Relaxed structures: amorphous Nb50Zr45Hf5 oxide

A learned potential made each cell by melting and quenching, and DFT then relaxed it at 0 K.

A cell of the glass, with its volume free (HfNb16O70Zr14), relaxed in r2SCAN+rVV10:
101
Lattice="10.885 0 0 0 10.885 0 0 0 10.885" pbc="T T T"
Nb 2.85 2.309 0.064
Nb 5.677 3.685 0.473
O 3.733 4.052 0.643
O 10.879 10.625 0.592
O 2.431 9.58 0.661
O 9.612 6.46 0.761
O 9.924 3.688 0.964
O 7.505 4 1.144
Zr 3.814 6.07 1.246
O 4.76 7.897 1.204
O 7.919 10.295 1.378
O 1.722 5.912 1.564
O 2.362 1.6 1.73
O 5.666 2.155 1.702
Nb 6.417 0.421 1.895
O 4.829 10.205 2.001
Nb 0.054 6.394 2.059
Hf 1.115 9.853 2.099
O 5.367 4.887 2.21
O 0.179 8.157 2.575
Zr 8.74 3.673 2.703
O 8.1 1.709 2.929
O 10.561 2.367 3.106
O 3.124 3.777 3.27
O 10.219 5.188 3.329
O 3.864 6.637 3.265
Zr 4.609 8.549 3.335
O 2.663 9.355 3.347
Zr 1.702 2.322 3.527
O 0.86 0.281 3.662
O 6.44 10.515 3.784
Nb 4.652 4.537 3.938
O 7.626 5.376 3.967
O 9.158 10.118 4.007
Nb 9.574 1.05 4.221
O 5.856 3.226 4.437
O 6.34 8.039 4.371
O 2.866 1.279 4.919
O 8.994 3.276 4.859
O 1.118 3.744 4.981
Nb 7.498 9.61 5.051
Nb 2.227 10.245 5.072
O 0.682 9.207 5.35
O 3.98 9.302 5.331
Nb 10.461 4.545 5.385
O 5.154 5.909 5.389
Nb 7.142 6.354 5.408
O 8.502 7.751 5.371
O 7.983 0.866 5.573
O 10.807 6.444 5.668
O 10.539 1.208 5.881
O 3.654 3.92 5.89
Zr 7.159 2.866 6.023
Nb 10.386 8.128 6.425
O 7.49 4.807 6.585
O 6.423 9.51 6.652
O 9.05 9.647 6.781
Zr 3.585 1.761 6.863
Nb 3.945 5.452 6.937
O 2.589 10.618 6.931
O 5.527 2.402 7.133
O 10.335 4.141 7.141
O 3.491 7.354 7.35
Zr 9.336 0.754 7.45
Zr 4.333 9.338 7.446
O 6.617 6.922 7.504
O 0.823 8.335 7.733
O 7.964 2.198 7.803
O 2.185 5.349 7.794
O 2.231 2.619 7.903
O 9.275 7.309 7.912
O 4.709 0.373 8.102
O 5.036 4.894 8.223
Zr 7.512 8.692 8.381
Zr 0.841 3.861 8.609
O 7.746 10.761 8.824
O 10.524 0.051 8.902
Nb 2.011 7.083 8.869
Zr 6.277 1.441 8.991
Nb 6.783 5.614 9.03
O 5.554 8.862 9.123
O 2.98 9.037 9.135
O 10.144 2.649 9.249
O 0.385 5.848 9.275
O 8.725 5.114 9.429
O 6.814 3.585 9.63
Zr 1.267 10.065 9.745
Nb 9.743 7.021 9.792
O 2.525 0.759 9.946
O 7.554 7.15 9.855
O 9.087 8.883 9.926
O 4.728 2.393 10.115
O 3.084 6.62 10.232
O 0.611 8.039 10.178
Nb 8.849 3.378 10.38
O 1.478 3.393 10.48
O 5.658 5.588 10.598
O 7.994 1.655 10.669
Zr 9.022 10.735 10.656
O 5.788 0.122 10.798
Zr 4.438 9.455 10.831

A cell of the glass, with its volume free (Hf2Nb16O72Zr14), relaxed in r2SCAN+rVV10:
104
Lattice="10.9686 0 0 0 10.9686 0 0 0 10.9686" pbc="T T T"
O 8.277 4.979 0.226
O 3.916 9.222 0.183
Hf 8.082 10.517 0.177
Nb 3.076 0.087 0.266
O 3.928 5.733 0.514
O 5.84 3.255 0.669
O 1.131 4.767 0.78
O 4.077 1.41 1.071
Nb 3.766 7.505 1.063
O 8.074 8.766 1.211
O 8.671 0.85 1.449
O 0.163 8.438 1.445
O 10.041 3.599 1.612
O 1.907 10.628 1.599
O 7.104 6.524 1.852
Nb 4.631 3.066 2.233
Zr 8.216 4.833 2.292
O 9.833 6.113 2.396
O 2.444 7.552 2.413
O 2.899 3.597 2.547
O 0.833 1.924 2.604
Nb 0.9 3.983 2.612
O 4.839 7.966 2.621
Zr 9.698 1.789 2.786
Zr 6.889 8.331 2.816
O 6.12 10.285 2.902
O 5.659 4.426 3.057
Zr 0.273 7.242 3.144
O 8.055 3.034 3.203
Zr 1.452 0.091 3.502
O 4.938 1.857 3.628
O 1.32 5.536 3.597
O 3.438 10.327 3.725
O 10.393 10.837 3.687
O 10.552 3.643 4.067
Zr 3.416 8.23 4.236
O 8.313 9.009 4.232
Nb 5.213 0.079 4.28
O 7.997 5.288 4.341
O 1.359 8.846 4.361
O 6.631 7.229 4.538
O 8.974 1.477 4.756
O 2.152 1.498 4.868
O 4.112 6.319 4.869
Zr 5.846 5.123 4.972
O 10.181 7.368 4.988
Zr 8.776 3.504 5.169
Nb 8.916 10.598 5.152
O 6.833 0.158 5.31
O 4.778 9.376 5.503
Nb 8.287 7.112 5.564
O 6.907 3.493 6.031
O 4.219 4.017 5.985
O 4.599 1.125 6.205
Nb 3.048 2.398 6.173
O 10.29 9.899 6.224
O 2.834 7.891 6.32
Zr 0.708 8.34 6.414
O 1.743 3.947 6.45
O 9.155 5.333 6.515
Zr 2.919 5.688 6.462
O 6.771 6.033 6.622
O 0.923 6.311 6.681
O 10.077 2.777 6.883
O 8.325 8.333 6.923
O 8.449 0.315 7.038
O 2.056 10.049 7.09
Zr 6.453 1.082 7.275
Zr 10.941 4.644 7.348
Nb 3.988 9.456 7.302
O 2.355 1.751 7.738
O 5.884 10.173 7.87
Nb 7.503 4.827 7.972
O 7.573 2.678 8.28
O 10.866 8.456 8.298
Hf 9.209 9.725 8.272
O 10.725 0.432 8.376
O 4.471 8.103 8.406
O 3.201 5.733 8.456
Nb 9.382 2.043 8.608
Nb 1.587 0.176 8.673
O 9.327 4.289 8.758
O 5.768 4.498 8.826
O 5.241 1.703 8.872
O 7.662 6.287 9.002
O 3.715 10.528 8.997
O 0.781 4.901 9.218
O 8.351 0.527 9.385
O 7.545 8.916 9.53
Nb 5.589 9.244 9.733
Nb 5.083 3.177 9.91
O 1.489 9.771 10.022
O 10.299 2.51 10.118
O 3.297 3.599 10.136
Nb 2.454 5.368 10.122
O 2.04 1.258 10.21
O 9.817 9.645 10.327
O 10.017 6.797 10.48
Nb 0.225 8.333 10.598
Zr 10.221 4.547 10.718
O 2.036 7.213 10.67
O 5.754 7.64 10.838
O 6.066 10.657 10.849
Zr 7.808 7.037 10.911

A cell of the glass, with its volume free (Hf2Nb14O67Zr14), relaxed in r2SCAN+rVV10:
97
Lattice="10.7454 0 0 0 10.7454 0 0 0 10.7454" pbc="T T T"
O 0.494 0.522 0.168
O 7.726 6.791 0.196
O 6.245 4.576 0.435
O 10.105 5.618 0.364
Nb 9.504 7.592 0.622
Hf 2.351 1.692 0.675
Hf 5.581 2.627 0.742
O 0.71 7.845 0.699
O 1.931 5.199 1.017
O 6.115 8.828 0.985
O 5.229 0.429 1.165
O 0.679 2.89 1.238
O 3.756 2.945 1.205
Nb 6.132 6.876 1.592
Zr 2.532 7.003 1.597
O 9.144 1.349 1.832
O 4.416 6.32 1.809
O 3.602 9.099 1.939
O 9.188 8.227 2.256
O 6.518 2.623 2.495
O 2.118 1.026 2.553
Nb 5.622 9.983 2.647
O 7.044 5.874 2.861
Zr 0.154 1.587 2.959
O 1.557 7.918 3.14
O 0.378 10.18 3.154
O 5.905 8.092 3.269
O 7.255 10.644 3.258
Nb 7.869 1.848 3.44
Zr 2.412 9.855 3.45
O 2.61 5.706 3.618
O 9.264 3.266 3.698
O 4.398 0.013 3.869
O 10.593 5.858 3.893
O 3.975 2.756 4.088
O 1.067 3.215 4.142
Zr 9.684 9.222 4.31
O 9.52 0.762 4.435
Nb 2.844 4.058 4.653
Zr 6.846 6.786 4.687
O 8.486 7.684 4.765
Nb 10.347 4.406 4.858
Nb 1.78 7.035 4.871
O 3.058 8.452 5.069
O 7.301 1.931 5.177
O 2.155 0.093 5.347
O 0.352 8.136 5.467
Zr 3.835 1.257 5.558
O 4.229 5.07 5.616
O 6.909 4.995 5.831
O 1.4 5.283 5.834
O 5.978 8.076 6.042
O 2.642 2.925 6.297
O 9.236 9.812 6.264
Zr 8.768 1.084 6.418
O 4.556 10.322 6.44
O 10.009 2.747 6.477
O 9.728 5.232 6.552
Nb 5.497 4.483 6.902
Zr 2.649 9.511 6.932
O 5.069 2.438 6.994
O 6.902 0.278 7.164
O 2.362 7.273 7.169
Nb 5.937 9.273 7.417
O 2.871 0.86 7.706
Zr 0.628 6.193 7.709
O 7.879 2.49 7.778
O 5.598 6.133 7.936
Nb 9.308 3.802 8.006
O 3.653 4.544 8.158
Zr 9.366 9.133 8.192
Nb 3.135 2.653 8.266
O 7.455 8.599 8.348
O 4.237 8.67 8.329
O 1.038 9.496 8.29
O 9.315 0.437 8.537
Nb 6.265 1.587 8.572
O 0.315 4.373 8.57
O 6.158 3.857 8.723
O 8.313 5.262 8.705
O 10.133 7.355 8.665
Zr 3.607 6.635 8.817
O 5.625 10.566 9.168
O 1.802 5.936 9.391
O 4.573 2.135 9.546
Nb 6.648 5.549 9.611
O 1.951 2.843 9.701
O 9.655 2.981 9.839
O 5.289 6.863 10.217
O 7.164 1.718 10.262
Zr 1.206 9.458 10.268
O 2.978 8.025 10.408
O 9.588 9.285 10.368
Zr 9.346 1.154 10.486
Zr 4.554 9.461 10.538
O 2.891 10.664 10.498
Nb 0.67 4.423 10.666

A cell of the glass, with its volume free (HfNb16O70Zr14), relaxed in r2SCAN+rVV10:
101
Lattice="11.0504 0 0 0 11.0504 0 0 0 11.0504" pbc="T T T"
O 0.643 2.939 0.092
O 6.831 0.656 0.282
O 1.372 6.368 0.311
Nb 3.642 6.454 0.255
O 5.393 5.736 0.426
O 7.803 3.489 0.491
O 9.291 10.661 0.586
O 7.192 8.902 0.859
Zr 8.719 1.614 0.953
O 1.745 10.09 1.02
Zr 9.04 5.089 1.304
O 2.779 2.721 1.4
O 3.339 7.887 1.377
O 4.837 10.528 1.369
O 5.499 3.307 1.57
Nb 6.608 10.401 1.795
O 9.809 3.159 1.86
Nb 0.865 2.709 1.987
O 3.262 5.316 2.002
O 10.369 5.87 2.417
Zr 1.283 6.116 2.38
O 7.582 6.172 2.379
O 7.839 0.701 2.642
Nb 4.146 3.752 2.749
O 9.115 8.416 2.7
O 0.855 8.037 2.775
Zr 2.52 9.345 2.839
O 0.361 1.232 2.978
O 1.117 4.124 3.068
O 3.347 11.008 3.386
Nb 7.643 7.662 3.491
O 6.801 9.516 3.534
O 3.623 2.565 4.012
O 5.318 4.669 4.088
O 3.662 8.257 4.208
Zr 10.543 8.648 4.166
O 1.981 6.247 4.345
O 1.068 9.95 4.347
O 9.599 10.423 4.423
Nb 7.826 0.36 4.659
O 6.092 1.017 4.655
Hf 0.168 0.642 4.932
O 6.102 7.197 4.859
Zr 4.083 0.66 5.024
O 8.943 1.817 5.002
O 8.79 7.56 5.044
O 8.169 4.855 5.177
Nb 6.324 5.144 5.592
O 0.363 2.667 5.721
O 2.043 0.878 5.797
Nb 4.543 8.029 5.81
O 10.702 5.276 5.874
Nb 1.412 6.272 6.014
O 0.062 7.682 5.962
O 4.635 9.933 5.973
Zr 9.569 3.483 6.061
O 7.619 10.439 6.285
O 2.26 4.53 6.484
O 6.264 3.568 6.589
O 4.007 1.915 6.692
Nb 9.362 6.52 6.707
Nb 2.057 2.55 6.84
O 2.897 7.283 6.768
O 10.591 0.144 6.871
O 4.953 5.975 6.856
O 7.453 6.421 7.128
O 5.64 8.331 7.534
O 9.237 4.763 7.689
O 9.337 2.335 7.751
Zr 6.696 9.965 7.936
Zr 5.286 2.667 8.111
Zr 3.349 5.461 8.265
O 9.925 7.244 8.28
O 1.063 2.162 8.357
O 3.244 3.357 8.368
Nb 10.175 0.692 8.549
O 1.24 5.933 8.459
O 5.672 0.534 8.627
Zr 6.252 6.679 8.749
O 8.694 10.467 8.948
O 5.283 4.718 8.956
O 7.018 2.95 9.247
Zr 8.857 3.734 9.373
O 7.217 8.487 9.404
O 4.15 7.005 9.492
O 0.454 10.893 9.542
O 1.258 8.356 9.682
Nb 0.231 6.755 9.834
O 7.467 5.405 10.011
O 3.875 9.747 9.957
O 9.516 1.889 10.172
O 2.819 0.877 10.265
O 4.755 2.55 10.286
Zr 2.414 2.854 10.304
O 3.001 4.846 10.321
Nb 2.023 10.014 10.302
Zr 4.809 0.415 10.54
O 10.051 5.204 10.523
Nb 8.662 9.253 10.616
Nb 6.056 4.03 10.792
O 9.869 7.926 10.819

A cell of the glass, with its volume free (Hf2Nb16O72Zr14), relaxed in r2SCAN+rVV10:
104
Lattice="11.1595 0 0 0 11.1595 0 0 0 11.1595" pbc="T T T"
O 5.258 0.864 0.012
O 9.826 4.305 0.109
O 1.699 2.346 0.251
Nb 3.705 1.845 0.597
Zr 9.225 0.059 0.711
O 6.426 4.58 0.682
Zr 11.141 8.463 0.75
Zr 8.187 5.568 0.84
O 7.484 10.18 0.862
O 7.335 7.415 1.241
O 1.973 9.205 1.237
Zr 10.97 2.912 1.296
Nb 3.441 8.003 1.261
O 11.021 10.568 1.389
O 9.98 6.599 1.495
O 3.086 0.524 1.729
O 4.408 3.034 1.786
O 0.871 4.573 1.93
O 4.942 8.646 2.015
O 9.3 1.768 2.078
O 3.1 6.331 2.104
Nb 6.047 3.947 2.401
Zr 6.875 9.044 2.65
Zr 1.471 10.947 2.619
O 7.91 4.519 2.735
O 9.131 9.091 2.653
O 0.885 1.834 2.83
O 0.513 7.834 2.764
Nb 11.038 5.899 2.909
O 6.699 2.319 3.146
O 5.997 10.816 3.224
O 10.255 4.015 3.412
O 5.172 5.151 3.555
Zr 8.648 2.678 3.882
Nb 3.349 5.731 3.921
O 2.943 3.709 4.048
Nb 10.337 8.745 3.983
O 2.524 9.869 3.982
Hf 0.935 3.33 4.159
O 1.362 5.598 4.19
O 11.117 10.505 4.19
O 10.036 6.692 4.445
O 8.326 0.646 4.499
O 6.996 8.489 4.49
O 3.527 7.455 4.605
Nb 6.252 0.742 4.658
O 4.655 1.675 5.049
O 10.446 2.135 5.171
Nb 2.449 8.832 5.532
O 9.369 9.14 5.502
O 0.78 8.082 5.562
O 7.347 2.666 5.704
Zr 9.871 0.141 5.811
O 1.648 2.216 5.788
Zr 3.545 3.053 5.957
O 3.524 5.231 5.968
O 6.173 10.644 5.994
O 11.117 4.427 6.128
Zr 7.399 9.02 6.405
Hf 10.404 6.626 6.57
O 8.316 7.018 6.58
O 2.483 10.333 6.689
Nb 0.188 2.823 7.003
O 3.117 7.709 7.233
O 8.585 10.602 7.203
O 0.059 10.821 7.333
O 4.795 3.207 7.439
O 5.86 7.956 7.371
O 9.67 1.828 7.478
Zr 6.672 2.909 7.571
Nb 2.71 5.829 7.609
O 2.2 3.8 7.681
O 6.829 4.943 7.825
O 0.874 6.109 7.911
O 10.523 8.092 7.862
O 9.508 5.532 8.101
Nb 7.715 6.446 8.323
O 5.982 0.998 8.369
O 1.266 1.599 8.429
Nb 1.836 10.853 8.453
O 8.085 8.596 8.637
Zr 9.905 9.732 8.654
Nb 4.649 7.944 8.798
O 3.698 9.731 8.763
O 10.904 3.475 8.877
O 3.982 6.035 8.895
Nb 9.436 2.146 9.374
O 7.834 2.957 9.389
Nb 4.991 0.013 9.507
Nb 2.092 3.124 9.63
O 0.775 9.961 9.633
O 3.14 0.726 9.679
Zr 10.786 5.601 9.746
O 6.283 7.027 9.682
O 8.879 0.314 9.763
O 5.844 9.487 9.831
O 3.829 3.161 10.176
O 1.505 4.768 10.162
O 8.674 6.499 10.198
O 0.502 7.189 10.592
Zr 7.505 8.525 10.643
O 3.845 7.813 10.687
O 9.551 9.208 10.808
O 10.423 1.661 10.966

A cell of the glass, with its volume free (HfNb16O70Zr14), relaxed in r2SCAN+rVV10:
101
Lattice="10.7009 0 0 0 10.7009 0 0 0 10.7009" pbc="T T T"
Zr 5.056 9.276 0.112
O 8.285 1.01 0.301
O 5.881 7.374 0.3
O 8.714 8.007 0.76
O 3.182 2.103 0.877
O 7.774 5.037 0.902
O 3.267 9.974 1.032
O 5.058 4.551 1.059
O 3.179 6.4 1.079
Nb 8.23 9.985 1.144
Zr 9.839 4.396 1.196
O 0.691 7.959 1.171
O 0.251 1.047 1.419
O 6.024 2.353 1.504
Nb 2.246 0.689 1.642
O 6.275 9.897 1.68
O 8.668 3.118 2.31
O 0.512 3.743 2.479
Zr 6.825 4.083 2.492
O 9.7 5.978 2.455
Nb 10.18 7.716 2.533
Nb 3.971 5.727 2.569
O 9.531 9.566 2.63
O 8.011 0.607 2.863
Zr 5.829 0.852 2.898
O 3.815 0.832 3.107
Zr 10.042 1.803 3.095
O 5.845 5.919 3.096
O 3.168 4.141 3.164
O 1.601 1.88 3.469
O 7.562 8.242 3.471
O 1.632 10.214 3.582
O 0.796 7.765 3.885
O 6.2 2.598 4.02
O 3.409 6.758 4.004
O 7.807 4.989 4.141
Nb 1.604 3.858 4.252
Nb 7.05 6.842 4.559
Zr 8.335 10.051 4.567
O 10.012 0.587 4.723
O 0.602 5.304 4.682
O 6.219 10.57 4.665
Nb 2.708 0.895 4.83
O 10.178 3.058 4.787
O 9.146 7.051 4.852
O 5.432 7.847 5.004
Nb 1.418 9.022 5.088
O 3.372 9.56 5.104
Zr 9.449 4.948 5.457
O 2.147 2.624 5.747
O 4.329 1.078 5.782
O 2.918 4.902 5.775
Zr 6.253 1.939 5.93
O 5.572 5.48 5.913
Nb 4.058 6.507 5.874
O 8.008 0.835 6.004
O 10.28 9.029 6.033
O 1.54 0.099 6.239
O 7.547 8.796 6.199
Zr 5.057 9.614 6.224
O 2.137 7.674 6.325
O 7.843 3.293 6.4
Zr 9.654 1.862 6.509
O 7.779 6.178 6.512
Nb 9.057 7.8 6.791
O 10.329 6.236 7.02
O 5.22 3.309 7.114
O 10.133 3.782 7.159
O 4.543 7.882 7.227
Zr 3.144 3.796 7.537
O 6.082 0.347 7.598
Zr 6.791 4.635 7.562
O 3.441 9.851 7.883
O 3.472 5.935 8.033
O 0.224 1.211 8.097
Nb 2.625 7.884 8.223
Nb 2.035 0.388 8.296
O 3.109 1.838 8.266
O 8.645 1.287 8.549
O 1.441 4.138 8.63
Nb 10.564 5.092 8.565
O 8.953 7.785 8.73
O 8.477 4.971 8.787
O 1.181 9.158 8.756
O 1.164 6.766 8.976
O 6.137 5.855 9.056
Nb 6.91 0.816 9.209
O 6.392 2.698 9.454
O 4.01 4 9.567
O 3.725 7.996 9.785
Nb 10.203 1.208 9.996
Hf 10.59 8.08 10.042
O 6.988 9.707 9.97
O 1.476 0.66 10.144
Zr 4.412 6.005 10.114
Zr 7.763 6.467 10.225
O 5.1 0.709 10.289
O 10.187 3.053 10.297
O 10.054 5.932 10.4
O 9.819 9.973 10.441
Nb 4.84 2.696 10.685
